Sc4MnCrCo6 (C2/m)

This crystal was built from Sc2MnRh3 (P-3m1; itself a constructed crystal) by replacing Rh by Co, then replacing 50% of the Mn by Cr in an ordered pattern.

Structure relaxed by PBEsol in the program VASP. Also run on that structure: r2SCAN (VASP) and BEEF-vdW (VASP).

Computing times, on virtual CPUs of a shared Intel Xeon server
Method | k-points | One run
PBEsol (VASP) | 8×8×8 | not given
BEEF-vdW (VASP) | 8×8×8 | not given
r2SCAN (VASP) | 8×8×8 | not given
PBEsol+DMFT (w2dynamics) | 8×8×8 | 16 min on 16 CPUs
One run is the wall time to compute the 12-atom cell from scratch, at fixed geometry with those k-points, plus any analysis of its bands, orbitals and charges, which differs between methods. DMFT's k-points and times are for primitive cells, which can have fewer atoms, and one run covers its bands and all the iterations of its loop.

The formation energy's elemental references include antiferromagnetic fcc Mn. BEEF-vdW is a GGA with nonlocal correlation for dispersion forces, fitted with surface chemistry in mind. The density of states is a broadened average over interpolated bands, and can be 20% or more from the value at the Fermi level itself. Bulk Sc4MnCrCo6 was computed with parallel spins. At its relaxed geometry under PBEsol, one antiparallel start ends about 45 meV per magnetic atom higher, and no other order was tried.

data_Sc4MnCrCo6
_symmetry_space_group_name_H-M 'C2/m'
_symmetry_Int_Tables_number 12
_cell_length_a 12.697
_cell_length_b 4.214
_cell_length_c 7.298
_cell_angle_alpha 90
_cell_angle_beta 125.06
_cell_angle_gamma 90
loop_
_atom_site_label
_atom_site_fract_x
_atom_site_fract_y
_atom_site_fract_z
Sc1 0.1607 0 0.8253
Sc2 0.6612 0 0.3301
Cr1 0 0 0
Mn1 0 0.5 0.5
Co1 0.2472 0 0.2459
Co2 0.4229 0 0.0864
Co3 0.0776 0 0.4078

Property | PBEsol | r2SCAN | BEEF-vdW
Formation energy (eV/atom) | −0.163 | n/a | n/a
Spin moment per atom (μB) | 0.66 | 0.71 | 0.68
Volume per atom (Å³) | 13.32 | n/a | n/a
Density of states within 0.4 eV of E_F (states/eV per atom) | 0.71 | 0.55 | 0.64

It has no band gap in PBEsol, and the states at the Fermi level are mainly Co d and Cr d. The machine-learned potential SevenNet-l3i5 has no result, as it relaxes the crystal to another structure. Dynamical mean-field theory (PBEsol+DMFT in w2dynamics; U = 7.3 eV and J = 0.88 eV on Co d; U = 4.5 eV and J = 0.7 eV on Cr d; U = 6 eV and J = 0.76 eV on Mn d) describes the paramagnet at 600 K. Such results depend on U and J. The paramagnet is a bad metal, in which d electrons of Cr and Mn scatter too strongly to form quasiparticles, so it has no mass enhancement. It has unscreened d moments of up to 3.5 μB.